Relaxed crystal structures

Rb2GeTe5 (I4/mcm), relaxed in r2SCAN:
{"group": "I4/mcm", "cell": {"a": 8.793, "c": 15.399}, "sites": [["Rb", "4a", 0, 0, 0.25], ["Rb", "4c", 0, 0, 0], ["Ge", "4b", 0, 0.5, 0.25], ["Te", "4d", 0, 0.5, 0], ["Te", "16l", 0.1666, 0.6666, 0.1447]]}
